Relaxed structures from a DFT study of these cases:
- an O vacancy with added Se near the interface of amorphous SiO2 on amorphous InGaZnO4 (model 2)
- an O vacancy near the interface of amorphous SiO2 on amorphous InGaZnO4 (model 2)

They can include metastable forms and reference structures, such as a clean host or a free molecule. Learned potentials proposed many of the starting structures, and made any amorphous part.

A periodic cell (Ga20In20O149SeSi35Zn20, charge +1, net moment 1 μB), relaxed in HSE06:
245
Lattice="11 0 0 0 11 0 0 0 26.7144" pbc="T T T"
O 4.771 3.168 0
In 0.023 9.035 0.035
In 8.443 5.801 0.116
O 3.528 9.061 0.083
Zn 9.051 1.153 0.206
O 7.009 1.473 0.189
Zn 10.755 3.512 0.6
O 7.239 3.982 0.6
O 6.72 6.917 0.724
Zn 5.908 0.151 0.916
O 6.821 9.476 0.902
O 9.776 10.539 0.97
Ga 2.565 10.516 1.073
Zn 2.711 7.575 1.208
O 9.772 7.808 1.263
Zn 2.378 2.55 1.714
O 3.998 6.261 1.717
O 4.256 0.011 1.762
O 9.563 2.404 1.769
O 1.488 9.167 1.8
O 1.045 4.069 2.009
O 1.668 0.839 2.14
O 9.123 5.336 2.081
In 8.528 9.216 2.219
Zn 10.758 6.57 2.324
Zn 10.6 0.722 2.402
In 7.938 3.43 2.579
In 5.77 6.651 2.576
O 1.527 6.836 2.947
O 3.513 3.317 3.012
In 2.867 5.25 3.165
O 6.645 2.006 3.355
O 7.503 7.635 3.431
Ga 4.59 10.24 3.424
O 8.961 10.774 3.513
O 6.794 5.08 3.634
Ga 1.686 8.591 3.623
O 3.576 8.738 3.722
In 0.101 3.589 3.774
Ga 8.538 5.993 3.801
O 6.378 10.165 3.763
Zn 4.849 2.369 3.98
Zn 1.952 0.815 4.233
O 0.186 1.624 4.201
Ga 7.4 0.638 4.365
O 9.192 4.073 4.357
O 4.452 6.236 4.449
O 10.101 6.754 4.395
O 3.901 0.594 4.469
O 0.963 9.994 4.617
O 1.572 4.643 5.042
Zn 10.127 0.102 5.106
Zn 6.918 8.669 5.097
Ga 5.782 5.15 5.299
Ga 3.744 7.679 5.484
O 8.65 1.344 5.577
O 4.643 3.625 5.58
O 1.831 7.775 5.557
Ga 2.816 3.598 6.043
In 0.302 6.334 6.039
O 5.051 8.971 5.979
O 6.665 6.754 6.129
O 8.328 9.57 6.104
O 6.196 0.928 6.196
O 2.374 1.801 6.192
In 9.026 3.246 6.332
O 7.095 4.262 6.385
Ga 1.128 9.491 6.461
In 4.357 10.99 6.454
O 0.024 10.989 6.901
O 9.555 5.362 7.019
Zn 6.142 2.696 7.088
O 3.98 6.689 7.137
Zn 7.901 0.4 7.215
Ga 0.908 1.533 7.327
O 10.882 3.045 7.281
Ga 7.756 5.828 7.305
O 2.724 9.869 7.276
Zn 5.591 7.742 7.519
O 10.921 8.362 7.493
Ga 9.117 8.868 7.554
O 2.837 4.06 7.808
O 8.07 2.263 8.055
O 1.078 6.111 8.123
Ga 2.925 5.846 8.341
O 8.276 7.446 8.372
O 4.436 0.576 8.517
Zn 10.866 4.578 8.469
Zn 3.411 2.446 8.776
O 5.441 3.079 8.834
O 8.449 10.162 8.767
O 1.681 1.537 9.002
O 6.994 5.471 9.044
O 5.462 8.789 9.056
In 3.545 9.685 9.171
Ga 0.64 7.808 9.255
Ga 8.618 2.681 9.739
O 2.552 7.742 9.653
Ga 5.583 4.606 9.846
Ga 8.622 6.219 9.826
O 9.401 4.42 9.896
O 3.832 5.439 9.997
Zn 9.913 10.637 10.001
O 0.482 9.519 10.149
In 5.488 1.269 10.15
O 10.02 1.569 10.174
O 10.388 6.856 10.233
In 7.159 9.04 10.171
Ga 0.737 2.137 10.436
O 1.111 3.959 10.71
O 3.945 2.667 10.796
O 7.348 1.993 10.915
O 3.452 10.567 11.032
O 7.845 7.225 11.211
Ga 2.88 4.203 11.282
Ga 3.392 7.172 11.272
O 6.132 10.566 11.3
Zn 10.784 5.227 11.446
O 8.764 9.846 11.511
O 5.859 4.675 11.69
O 5.105 7.717 11.814
In 1.53 10.233 11.841
O 1.163 1.284 11.955
O 2.574 5.843 12.294
In 7.674 0.528 12.409
Zn 5.117 3.074 12.487
In 9.445 8.122 12.482
O 2.629 8.489 12.495
In 4.55 9.621 12.547
In 6.511 6.381 12.7
O 10.645 6.494 12.91
O 3.226 3.488 13.032
Se 8.79 4.529 13.211
O 6.057 1.723 13.392
Zn 1.278 7.354 13.415
O 0.154 9.212 13.417
In 1.752 2.075 13.8
O 7.937 7.508 13.928
O 1.918 10.994 14.034
O 8.328 0.012 14.216
O 5.285 10.39 14.247
In 3.168 5.175 14.29
O 10.876 2.633 14.356
O 5.095 6.179 14.369
Si 5.434 0.918 14.677
Si 0.785 10.066 14.696
O 3.966 1.59 15.018
Si 9.8 3.509 15.081
O 2 6.658 15.157
O 2.387 3.593 15.427
O 10.653 10.896 15.442
Si 9.075 10.574 15.548
Si 8.044 7.676 15.554
O 8.511 2.772 15.727
Si 5.105 7.118 15.731
O 3.971 8.26 15.654
O 8.908 8.989 15.845
O 1.434 9.079 15.777
O 6.301 1.246 15.992
O 10.407 4.59 16.123
O 6.512 7.778 16.059
Si 2.451 7.902 16.125
Si 3.459 2.639 16.158
O 8.699 6.459 16.376
O 4.741 3.506 16.596
Si 7.69 1.712 16.663
O 8.57 0.384 16.854
O 4.568 6.095 16.857
Si 9.685 5.52 17.249
O 2.672 1.836 17.272
Si 4.943 4.733 17.622
O 2.42 7.688 17.702
O 7.412 2.387 18.096
O 6.461 4.84 18.075
O 10.655 6.401 18.189
O 8.959 4.527 18.289
O 0.553 0.785 18.381
Si 1.856 1.74 18.643
Si 7.573 3.862 18.727
O 3.945 4.488 18.843
O 1.369 3.172 19.209
Si 2.612 7.895 19.288
O 9.865 9.727 19.322
Si 10.8 0.035 19.604
O 2.899 1.039 19.66
O 3.099 9.382 19.663
Si 10.91 6.584 19.797
O 3.719 6.886 19.856
O 1.216 7.506 19.981
Si 3.854 5.334 20.23
O 7.382 3.809 20.312
O 9.868 1.116 20.384
O 0.109 5.117 20.472
O 9.727 7.417 20.533
Si 2.601 10.682 20.487
Si 1.231 3.954 20.626
O 1.001 10.579 20.605
Si 9.297 8.97 20.677
O 2.61 4.706 21.023
O 5.223 5.226 21.015
O 7.705 9.03 21.011
Si 6.493 4.401 21.525
O 0.96 2.82 21.747
Si 9.372 0.585 21.838
O 7.756 0.527 21.928
O 9.838 9.985 21.878
O 3.258 10.847 21.929
Si 7.218 10.007 22.239
O 5.907 3.136 22.33
O 5.624 9.894 22.287
O 7.344 5.443 22.367
O 10.028 1.52 22.97
Si 4.408 10.65 23.021
Si 0.462 2.256 23.17
O 9.653 5.01 23.423
O 8.828 7.415 23.386
O 4.984 1.032 23.626
Si 8.297 5.891 23.574
Si 5.358 2.59 23.718
O 7.818 9.727 23.725
O 1.389 1.216 24.018
O 3.987 3.333 24.221
O 0.498 3.48 24.205
O 3.797 9.805 24.24
O 0.986 5.992 24.284
Si 8.874 8.684 24.386
Si 10.815 4.894 24.506
O 6.507 2.886 24.826
O 3.287 7.275 24.816
O 10.309 9.196 24.835
O 7.612 5.658 24.983
Si 4.009 8.638 25.321
Si 2.095 6.349 25.4
O 5.605 8.385 25.431
Si 1.22 1.267 25.64
Si 3.485 3.506 25.74
O 8.179 8.206 25.798
O 2.77 4.934 25.945
O 10.274 4.914 26.052
O 10.81 1.837 26.182
O 1.541 10.809 26.25
O 2.402 2.344 26.257
Si 6.387 2.934 26.437
Si 6.751 8.26 26.531
O 1.345 7.151 26.584

A periodic cell (Ga20In20O149SeSi35Zn20, charge +1, net moment 1 μB), relaxed in HSE06:
245
Lattice="11 0 0 0 11 0 0 0 26.7144" pbc="T T T"
O 4.759 3.158 0.015
In 0.022 9.02 0.039
In 8.443 5.799 0.128
O 3.526 9.052 0.082
Zn 9.04 1.143 0.212
O 7.001 1.466 0.203
Zn 10.747 3.5 0.604
O 7.227 3.978 0.607
O 6.71 6.91 0.731
Zn 5.899 0.147 0.933
O 6.81 9.47 0.906
O 9.77 10.525 0.968
Ga 2.56 10.505 1.076
Zn 2.709 7.564 1.207
O 9.764 7.792 1.264
Zn 2.365 2.537 1.728
O 3.989 6.244 1.716
O 4.245 0.003 1.773
O 9.552 2.397 1.774
O 1.483 9.152 1.796
O 1.032 4.057 2.019
O 1.655 0.824 2.145
O 9.112 5.327 2.092
In 8.519 9.205 2.214
Zn 10.746 6.558 2.336
Zn 10.591 0.713 2.4
In 7.925 3.426 2.583
In 5.758 6.64 2.581
O 1.517 6.825 2.949
O 3.49 3.301 3.036
In 2.852 5.238 3.165
O 6.627 2.001 3.347
O 7.492 7.632 3.428
Ga 4.574 10.237 3.44
O 8.942 10.774 3.499
O 6.783 5.073 3.646
Ga 1.68 8.579 3.618
O 3.57 8.725 3.716
In 0.08 3.577 3.781
Ga 8.523 5.99 3.809
O 6.362 10.169 3.776
Zn 4.84 2.361 4.002
Zn 1.936 0.805 4.236
O 0.166 1.611 4.204
Ga 7.39 0.641 4.356
O 9.173 4.071 4.367
O 4.439 6.224 4.446
O 10.088 6.749 4.405
O 3.885 0.589 4.485
O 0.955 9.982 4.604
O 1.549 4.638 5.044
Zn 10.092 0.083 5.094
Zn 6.904 8.666 5.098
Ga 5.762 5.135 5.31
Ga 3.736 7.673 5.477
O 8.627 1.349 5.575
O 4.625 3.615 5.588
O 1.824 7.766 5.559
Ga 2.795 3.582 6.023
In 0.29 6.324 6.05
O 5.032 8.972 5.979
O 6.654 6.761 6.111
O 8.319 9.582 6.086
O 6.172 0.957 6.225
O 2.328 1.794 6.191
In 8.993 3.253 6.34
O 7.061 4.262 6.425
Ga 1.125 9.483 6.443
In 4.353 0 6.476
O 10.976 10.955 6.876
O 9.544 5.364 7.038
O 3.977 6.67 7.124
Zn 7.867 0.407 7.21
Zn 6.132 2.693 7.201
Ga 0.84 1.511 7.299
O 10.854 3.049 7.274
Ga 7.75 5.853 7.29
O 2.707 9.891 7.271
Zn 5.57 7.737 7.517
O 10.921 8.351 7.477
Ga 9.127 8.898 7.533
O 2.854 4.035 7.791
O 8.062 2.259 8.072
O 1.082 6.096 8.136
Ga 2.93 5.814 8.325
O 8.28 7.482 8.349
O 4.422 0.633 8.544
Zn 10.868 4.554 8.504
Zn 3.297 2.382 8.72
O 8.442 10.186 8.748
O 1.574 1.437 8.977
O 5.55 3.078 8.997
O 6.951 5.564 9.018
O 5.434 8.827 9.026
Ga 0.63 7.816 9.234
In 3.527 9.747 9.17
O 2.53 7.803 9.63
Ga 8.583 2.699 9.752
Ga 8.598 6.253 9.802
O 9.335 4.451 9.915
Ga 5.584 4.676 9.857
O 3.858 5.488 9.985
Zn 9.895 10.678 9.981
In 7.127 9.098 10.121
O 9.982 1.597 10.172
O 10.366 6.883 10.228
O 0.418 9.51 10.15
In 5.289 1.385 10.351
Ga 0.729 2.129 10.431
O 3.649 2.627 10.641
O 1.077 3.976 10.599
O 3.398 10.637 11.037
O 7.372 2.094 11.077
Ga 3.364 7.195 11.219
O 7.826 7.276 11.186
Ga 2.863 4.156 11.288
O 6.087 10.635 11.275
Zn 10.851 5.266 11.395
O 8.733 9.834 11.495
O 5.97 4.78 11.695
O 5.06 7.833 11.749
In 1.461 10.227 11.827
O 1.019 1.25 11.972
O 2.597 5.858 12.241
In 9.483 8.099 12.419
In 7.643 0.395 12.469
O 2.605 8.508 12.468
Zn 6.861 3.357 12.583
In 6.423 6.566 12.645
In 4.455 9.687 12.556
O 10.678 6.491 12.878
O 2.986 3.47 13.003
Se 9.11 4.214 13.243
O 6.211 1.787 13.446
Zn 1.311 7.324 13.41
O 0.142 9.198 13.417
In 1.795 2.011 13.777
O 8.003 7.312 13.9
O 1.936 10.941 14.026
In 3.199 5.103 14.228
O 5.353 10.465 14.164
O 8.377 10.887 14.249
O 5.112 6.17 14.318
O 10.977 2.395 14.609
Si 5.487 0.98 14.67
Si 0.803 10.017 14.705
O 4.004 1.609 14.997
O 2.065 6.62 15.119
Si 9.921 3.32 15.279
O 2.479 3.652 15.517
Si 8.095 7.531 15.529
O 10.673 10.784 15.522
Si 9.1 10.439 15.589
Si 5.145 7.058 15.712
O 4.029 8.219 15.671
O 8.966 8.836 15.821
O 1.49 9.022 15.754
O 8.58 2.651 15.864
O 6.325 1.194 16.028
O 6.564 7.707 16.01
Si 2.5 7.846 16.109
Si 3.501 2.625 16.18
O 10.485 4.485 16.232
O 8.707 6.298 16.362
O 4.827 3.389 16.679
Si 7.707 1.583 16.752
O 4.654 6.006 16.823
O 8.543 0.219 16.898
O 2.677 1.783 17.248
Si 9.699 5.43 17.305
Si 4.992 4.665 17.64
O 2.458 7.616 17.687
O 6.499 4.753 18.136
O 7.441 2.271 18.182
O 10.621 6.375 18.222
O 8.988 4.425 18.34
O 0.557 0.765 18.38
Si 1.87 1.713 18.627
Si 7.6 3.763 18.787
O 3.946 4.487 18.832
O 1.391 3.145 19.205
Si 2.631 7.865 19.272
O 9.878 9.7 19.336
Si 10.812 0.011 19.607
O 2.912 1.014 19.648
O 3.103 9.361 19.627
Si 10.922 6.562 19.821
O 3.735 6.874 19.876
O 1.23 7.486 19.961
Si 3.873 5.316 20.226
O 9.88 1.095 20.384
O 7.418 3.738 20.372
O 0.137 5.093 20.483
Si 2.615 10.655 20.47
Si 1.258 3.925 20.625
O 9.754 7.399 20.574
O 1.016 10.553 20.602
Si 9.314 8.951 20.697
O 2.636 4.678 21.025
O 5.255 5.196 20.984
O 7.721 9.011 21.025
Si 6.5 4.367 21.544
O 0.982 2.796 21.748
Si 9.381 0.572 21.84
O 7.765 0.512 21.927
O 9.852 9.975 21.891
O 3.272 10.812 21.911
Si 7.228 9.993 22.247
O 5.879 3.119 22.347
O 5.635 9.877 22.294
O 7.332 5.421 22.39
O 10.034 1.514 22.967
Si 4.409 10.626 23.019
Si 0.47 2.244 23.172
O 9.648 4.999 23.431
O 8.815 7.402 23.396
O 4.971 1.009 23.633
Si 8.291 5.876 23.589
Si 5.338 2.568 23.734
O 7.826 9.722 23.735
O 1.389 1.203 24.026
O 3.967 3.309 24.237
O 0.499 3.47 24.204
O 3.788 9.78 24.231
O 0.982 5.981 24.288
Si 8.872 8.67 24.396
Si 10.813 4.881 24.51
O 6.49 2.87 24.838
O 3.286 7.255 24.824
O 10.311 9.172 24.84
O 7.609 5.644 24.999
Si 4.005 8.623 25.322
Si 2.088 6.335 25.406
O 5.602 8.373 25.431
Si 1.212 1.254 25.648
Si 3.472 3.491 25.756
O 8.173 8.199 25.808
O 2.757 4.92 25.957
O 10.271 4.902 26.057
O 10.799 1.825 26.184
O 2.389 2.331 26.273
O 1.533 10.797 26.255
Si 6.376 2.926 26.45
Si 6.742 8.252 26.536
O 1.339 7.139 26.588

A periodic cell (Ga20In20O149SeSi35Zn20), relaxed in HSE06:
245
Lattice="11 0 0 0 11 0 0 0 26.7144" pbc="T T T"
O 4.77 3.15 0.001
In 0.027 9.011 0.05
In 8.454 5.8 0.144
O 3.524 9.046 0.085
Zn 9.047 1.128 0.214
O 7.007 1.457 0.19
Zn 10.743 3.489 0.61
O 7.235 3.97 0.604
O 6.719 6.912 0.735
O 6.819 9.473 0.912
Zn 5.917 0.158 0.975
O 9.775 10.512 0.974
Ga 2.563 10.499 1.085
Zn 2.712 7.555 1.217
O 9.762 7.774 1.261
Zn 2.361 2.524 1.73
O 4 6.236 1.705
O 9.544 2.381 1.764
O 1.482 9.146 1.801
O 4.25 10.993 1.781
O 1.028 4.04 2.018
O 1.659 0.814 2.148
O 9.121 5.31 2.098
In 8.521 9.192 2.228
Zn 10.749 6.55 2.349
Zn 10.587 0.702 2.414
In 7.925 3.408 2.59
In 5.763 6.628 2.588
O 1.53 6.815 2.932
O 3.529 3.301 2.98
In 2.867 5.226 3.161
O 6.627 1.968 3.329
O 7.506 7.613 3.43
Ga 4.581 10.225 3.45
O 8.944 10.761 3.508
O 6.789 5.052 3.641
Ga 1.687 8.564 3.632
O 3.579 8.712 3.705
In 0.083 3.572 3.791
Ga 8.53 5.966 3.824
O 6.373 10.15 3.769
Zn 4.839 2.344 3.986
O 0.159 1.602 4.189
Zn 1.931 0.793 4.262
Ga 7.382 0.63 4.384
O 9.172 4.056 4.374
O 4.454 6.215 4.429
O 10.107 6.724 4.397
O 3.89 0.576 4.495
O 0.954 9.973 4.61
O 1.569 4.622 5.017
Zn 10.092 0.074 5.108
Zn 6.92 8.65 5.105
Ga 5.763 5.115 5.312
O 4.618 3.6 5.549
Ga 3.751 7.66 5.475
O 1.839 7.758 5.538
O 8.639 1.349 5.575
Ga 2.799 3.562 6.015
O 5.049 8.957 5.974
In 0.301 6.315 6.057
O 6.669 6.739 6.089
O 8.34 9.565 6.09
O 6.19 0.925 6.205
O 2.298 1.786 6.165
In 9.008 3.248 6.37
O 7.053 4.236 6.428
Ga 1.123 9.482 6.457
In 4.367 10.977 6.488
O 10.989 10.966 6.883
O 9.533 5.362 7.031
O 4.017 6.641 7.093
Zn 7.892 0.377 7.223
Zn 6.154 2.654 7.223
Ga 0.836 1.533 7.322
O 10.864 3.081 7.314
Ga 7.737 5.832 7.299
O 2.718 9.862 7.266
Zn 5.596 7.716 7.524
O 10.927 8.338 7.473
Ga 9.126 8.863 7.552
O 2.889 4.008 7.773
O 8.053 2.218 8.059
O 1.14 6.081 8.05
Ga 2.964 5.789 8.294
O 8.241 7.465 8.349
O 4.425 0.605 8.544
Zn 10.838 4.625 8.579
Zn 3.324 2.386 8.747
O 8.449 10.147 8.763
O 1.591 1.442 8.986
O 5.51 3.036 8.989
O 6.917 5.549 9.014
O 5.444 8.805 9.028
Ga 0.652 7.76 9.242
In 3.537 9.719 9.177
O 2.558 7.788 9.631
Ga 8.552 2.633 9.758
Ga 8.581 6.205 9.805
O 9.255 4.369 9.912
Ga 5.562 4.631 9.865
O 3.853 5.486 9.949
O 10.415 6.634 10.01
Zn 9.907 10.626 10.008
O 9.975 1.546 10.144
In 7.134 9.038 10.157
O 0.409 9.424 10.193
In 5.241 1.327 10.403
Ga 0.705 2.113 10.434
O 3.641 2.641 10.671
O 1.017 3.959 10.653
O 7.314 2.004 11.027
O 3.451 10.639 11.04
Ga 3.468 7.143 11.188
O 7.905 7.258 11.203
Ga 2.813 4.141 11.329
O 6.104 10.566 11.299
Zn 10.678 5.177 11.491
O 8.747 9.84 11.514
O 5.902 4.724 11.686
O 5.16 7.755 11.765
In 1.507 10.204 11.836
O 1.001 1.201 11.958
O 2.697 5.846 12.253
O 2.684 8.505 12.438
In 7.655 0.39 12.474
In 9.485 8.172 12.538
Zn 6.86 3.287 12.557
In 4.531 9.621 12.553
In 6.556 6.444 12.697
O 10.789 6.64 12.726
O 2.872 3.462 13.045
Se 8.769 4.49 13.243
O 6.146 1.714 13.391
Zn 1.397 7.337 13.355
O 0.184 9.262 13.442
In 1.655 2.032 13.791
O 7.978 7.566 13.959
O 1.956 10.997 14.077
In 3.22 5.102 14.243
O 5.308 10.426 14.212
O 5.138 6.183 14.338
O 8.41 10.914 14.257
O 10.825 2.548 14.463
Si 5.455 0.955 14.661
Si 0.827 10.062 14.736
O 4.006 1.637 15.002
Si 9.745 3.483 15.097
O 2.064 6.64 15.103
O 10.704 10.852 15.543
O 2.495 3.7 15.578
Si 8.068 7.673 15.592
Si 9.123 10.54 15.624
Si 5.138 7.083 15.719
O 4.014 8.236 15.672
O 8.462 2.778 15.792
O 1.485 9.049 15.789
O 6.318 1.188 16.004
O 8.939 8.961 15.962
O 10.39 4.563 16.128
O 6.53 7.764 16.075
Si 2.49 7.855 16.105
Si 3.515 2.641 16.184
O 8.687 6.425 16.396
Si 7.676 1.687 16.706
O 4.845 3.397 16.708
O 4.618 6.026 16.82
O 8.593 0.383 16.9
O 2.697 1.786 17.255
Si 9.679 5.485 17.256
Si 4.976 4.695 17.642
O 2.453 7.608 17.686
O 7.39 2.357 18.146
O 6.474 4.841 18.159
O 10.649 6.376 18.192
O 8.972 4.489 18.312
O 0.572 0.768 18.381
Si 1.883 1.72 18.623
Si 7.584 3.835 18.764
O 3.938 4.504 18.842
O 1.396 3.148 19.207
Si 2.624 7.867 19.264
O 9.881 9.709 19.326
Si 10.818 0.019 19.599
O 3.094 9.367 19.616
O 2.914 1.022 19.661
Si 10.921 6.562 19.791
O 3.728 6.889 19.891
O 1.224 7.49 19.96
Si 3.865 5.328 20.235
O 9.883 1.098 20.381
O 7.421 3.785 20.357
O 0.131 5.097 20.471
O 9.748 7.398 20.544
Si 2.613 10.657 20.467
Si 1.253 3.933 20.62
O 1.014 10.559 20.605
Si 9.316 8.951 20.68
O 2.627 4.689 21.033
O 5.239 5.207 21.012
O 7.724 9.01 21.017
Si 6.501 4.383 21.54
O 0.974 2.803 21.747
Si 9.385 0.569 21.833
O 7.769 0.51 21.922
O 9.852 9.97 21.881
O 3.276 10.796 21.91
Si 7.236 9.989 22.241
O 5.899 3.119 22.337
O 5.643 9.87 22.295
O 7.328 5.428 22.404
O 10.037 1.507 22.965
Si 4.416 10.621 23.016
Si 0.471 2.241 23.169
O 9.651 4.996 23.435
O 8.824 7.401 23.401
O 4.979 1.011 23.617
Si 8.296 5.877 23.597
Si 5.352 2.568 23.723
O 7.836 9.721 23.729
O 1.393 1.199 24.021
O 3.98 3.308 24.227
O 0.5 3.465 24.204
O 3.801 9.782 24.236
O 0.987 5.974 24.288
Si 8.879 8.671 24.399
Si 10.816 4.876 24.514
O 6.503 2.866 24.829
O 3.29 7.257 24.818
O 10.319 9.17 24.845
O 7.622 5.649 25.012
Si 4.009 8.622 25.327
Si 2.096 6.332 25.403
O 5.605 8.371 25.438
Si 1.219 1.249 25.645
Si 3.482 3.486 25.748
O 8.175 8.208 25.808
O 2.77 4.916 25.946
O 10.278 4.895 26.06
O 10.805 1.816 26.18
O 2.396 2.328 26.26
O 1.544 10.793 26.254
Si 6.387 2.92 26.442
Si 6.747 8.255 26.544
O 1.347 7.135 26.584

A periodic cell (Ga20In20O149SeSi35Zn20), relaxed in HSE06:
245
Lattice="11 0 0 0 11 0 0 0 26.7144" pbc="T T T"
O 6.942 1.424 0.138
In 8.366 5.714 0.074
In 10.993 9.035 0.063
O 3.53 9.052 0.138
Zn 9 1.139 0.193
O 7.206 3.922 0.545
Zn 10.703 3.499 0.611
O 6.734 6.886 0.743
Zn 5.868 0.115 0.936
O 6.8 9.449 0.907
O 9.738 10.542 0.966
Ga 2.536 10.529 1.097
Zn 2.677 7.572 1.232
O 9.764 7.834 1.314
O 9.488 2.385 1.736
Zn 2.321 2.567 1.727
O 3.977 6.255 1.703
O 4.22 0.03 1.791
O 1.449 9.182 1.804
O 0.972 4.072 2.024
O 1.623 0.852 2.149
O 9.061 5.321 2.058
In 8.504 9.219 2.244
Zn 10.726 6.535 2.316
Zn 10.549 0.74 2.41
In 7.89 3.422 2.576
In 5.738 6.654 2.584
O 1.505 6.838 2.926
O 3.493 3.337 2.979
In 2.852 5.263 3.185
O 6.594 2.01 3.361
O 7.468 7.636 3.441
Ga 4.548 10.263 3.463
O 8.922 10.8 3.51
O 6.753 5.071 3.632
Ga 1.63 8.595 3.625
O 3.526 8.758 3.71
In 0.074 3.615 3.826
Ga 8.496 5.982 3.79
O 6.343 10.183 3.758
Zn 4.798 2.388 4.003
O 0.135 1.638 4.204
Zn 1.899 0.825 4.255
Ga 7.356 0.651 4.38
O 9.137 4.056 4.35
O 4.432 6.262 4.419
O 10.079 6.709 4.374
O 3.852 0.617 4.497
O 0.91 10.009 4.613
Zn 10.075 0.1 5.122
O 1.542 4.658 5.052
Zn 6.873 8.677 5.102
Ga 5.729 5.144 5.308
Ga 3.708 7.717 5.451
O 1.783 7.789 5.527
O 8.597 1.333 5.605
O 4.565 3.654 5.566
O 5.015 9.01 5.959
Ga 2.764 3.612 6.085
In 0.25 6.364 6.065
O 6.619 6.734 6.12
O 8.306 9.565 6.076
O 6.144 0.959 6.244
O 2.323 1.811 6.224
In 8.969 3.241 6.341
O 7.026 4.232 6.401
In 4.299 0.052 6.51
Ga 1.087 9.497 6.459
O 10.98 10.985 6.909
O 9.519 5.342 7.008
O 3.932 6.711 7.054
Zn 7.837 0.388 7.248
Zn 6.127 2.686 7.252
O 10.847 3.049 7.25
Ga 7.713 5.808 7.301
O 2.685 9.878 7.267
Ga 0.855 1.528 7.361
O 10.878 8.335 7.445
Zn 5.54 7.746 7.491
Ga 9.069 8.854 7.541
O 2.805 4.101 7.837
O 8.032 2.268 8.088
O 1.051 6.105 8.13
Ga 2.932 5.907 8.335
O 8.24 7.414 8.322
Zn 10.85 4.558 8.47
O 4.372 0.607 8.585
O 8.4 10.139 8.748
Zn 3.305 2.514 8.861
O 1.581 1.55 9.044
O 5.388 3.054 8.985
O 7.055 5.368 9.042
O 5.437 8.788 9.028
Ga 0.63 7.785 9.241
In 3.531 9.687 9.169
O 2.537 7.761 9.616
Ga 8.562 2.683 9.776
O 4.029 5.692 9.838
Ga 8.632 6.206 9.79
O 9.426 4.395 9.921
Ga 5.566 4.644 9.89
Zn 9.876 10.62 9.979
O 0.464 9.511 10.075
O 9.942 1.547 10.181
O 10.351 6.899 10.242
In 7.093 9.024 10.208
In 5.237 1.3 10.4
Ga 0.663 2.082 10.53
O 3.685 2.653 10.824
O 1.042 3.874 10.916
O 7.295 2.049 11.027
O 3.484 10.581 11.047
O 7.875 7.23 11.144
Ga 3.597 7.068 11.154
O 6.109 10.589 11.328
O 8.766 9.799 11.469
Zn 10.635 5.061 11.594
Ga 2.762 3.939 11.681
O 5.828 4.73 11.722
O 5.235 7.798 11.798
In 1.555 10.126 11.766
O 0.992 1.112 12.01
O 2.949 5.711 12.312
In 9.637 8.038 12.309
In 7.693 0.382 12.449
O 2.729 8.361 12.39
Zn 6.772 3.273 12.579
In 4.507 9.617 12.634
In 6.624 6.464 12.697
O 10.874 6.477 12.848
Se 8.584 4.623 13.233
Zn 1.555 7.091 13.314
O 0.247 9.188 13.292
O 2.824 3.363 13.426
O 6.226 1.699 13.512
O 8.098 7.705 13.807
In 1.406 1.829 13.933
O 2.2 10.768 13.925
O 10.565 2.699 14.117
O 8.608 0.102 14.181
O 5.449 10.378 14.238
In 3.554 5.03 14.318
O 5.331 6.226 14.438
Si 1.007 9.892 14.562
Si 5.599 0.881 14.782
Si 9.616 3.552 15.015
O 2.276 6.44 15.144
O 4.184 1.525 15.242
O 0.001 10.911 15.294
Si 8.213 7.852 15.417
Si 9.407 10.628 15.453
O 8.382 2.804 15.744
O 4.096 8.225 15.669
O 1.499 8.826 15.653
O 1.799 2.522 15.802
Si 5.358 7.221 15.755
O 9.214 9.05 15.767
O 6.685 8.082 15.917
O 6.5 1.026 16.128
O 10.267 4.551 16.121
Si 2.596 7.744 16.071
Si 3.297 2.414 16.235
O 4.045 3.956 16.216
O 8.72 6.567 16.237
Si 7.886 1.598 16.709
O 8.977 0.427 16.784
O 5.136 6.223 17.002
Si 9.531 5.545 17.175
Si 4.758 4.745 17.491
O 2.563 7.548 17.655
O 3.304 1.93 17.763
O 6.051 3.958 17.94
O 8.53 4.729 18.135
O 7.793 2.156 18.219
O 10.541 6.317 18.17
O 0.83 0.793 18.442
Si 7.461 3.66 18.667
O 3.708 4.818 18.686
Si 2.103 1.775 18.831
Si 2.614 7.939 19.218
O 1.474 3.194 19.277
O 9.926 9.787 19.277
O 3.032 9.473 19.48
Si 10.911 0.064 19.577
Si 10.887 6.596 19.735
O 1.175 7.555 19.815
O 2.933 1.089 20.043
O 3.693 7.058 20.012
Si 3.838 5.47 20.168
O 9.975 1.154 20.349
O 7.37 3.756 20.264
O 0.161 5.165 20.465
O 9.738 7.46 20.494
Si 9.334 9.022 20.621
Si 2.593 10.604 20.561
Si 1.299 4.019 20.657
O 5.296 5.262 20.749
O 0.998 10.513 20.656
O 2.681 4.779 21.046
O 7.739 9.085 20.961
Si 6.483 4.434 21.428
Si 9.424 0.625 21.786
O 1.008 2.913 21.798
O 9.849 10.018 21.849
O 7.805 0.571 21.89
O 3.218 10.446 22.01
Si 7.283 10.045 22.217
O 5.8 3.266 22.293
O 7.341 5.468 22.281
O 5.693 9.911 22.311
O 10.057 1.56 22.933
Si 4.434 10.602 23.032
Si 0.479 2.298 23.183
O 4.866 1.101 23.418
O 9.623 5.006 23.415
O 8.802 7.415 23.372
Si 8.262 5.89 23.529
Si 5.267 2.632 23.648
O 7.873 9.758 23.708
O 1.391 1.242 24.026
O 3.912 3.357 24.206
O 0.478 3.501 24.242
O 0.937 6.02 24.291
Si 8.879 8.674 24.384
O 3.943 9.898 24.384
Si 10.777 4.91 24.51
O 6.426 2.834 24.77
O 3.217 7.349 24.799
O 10.32 9.157 24.843
O 7.548 5.64 24.922
Si 2.055 6.387 25.396
Si 4.015 8.642 25.377
O 5.587 8.276 25.468
Si 1.199 1.28 25.65
Si 3.438 3.534 25.734
O 8.168 8.193 25.787
O 2.752 4.978 25.929
O 10.225 4.915 26.052
O 10.775 1.828 26.176
O 2.35 2.386 26.268
O 1.544 10.826 26.254
Si 6.331 2.887 26.387
Si 6.754 8.225 26.546
O 1.311 7.163 26.597
O 4.73 3.173 26.684
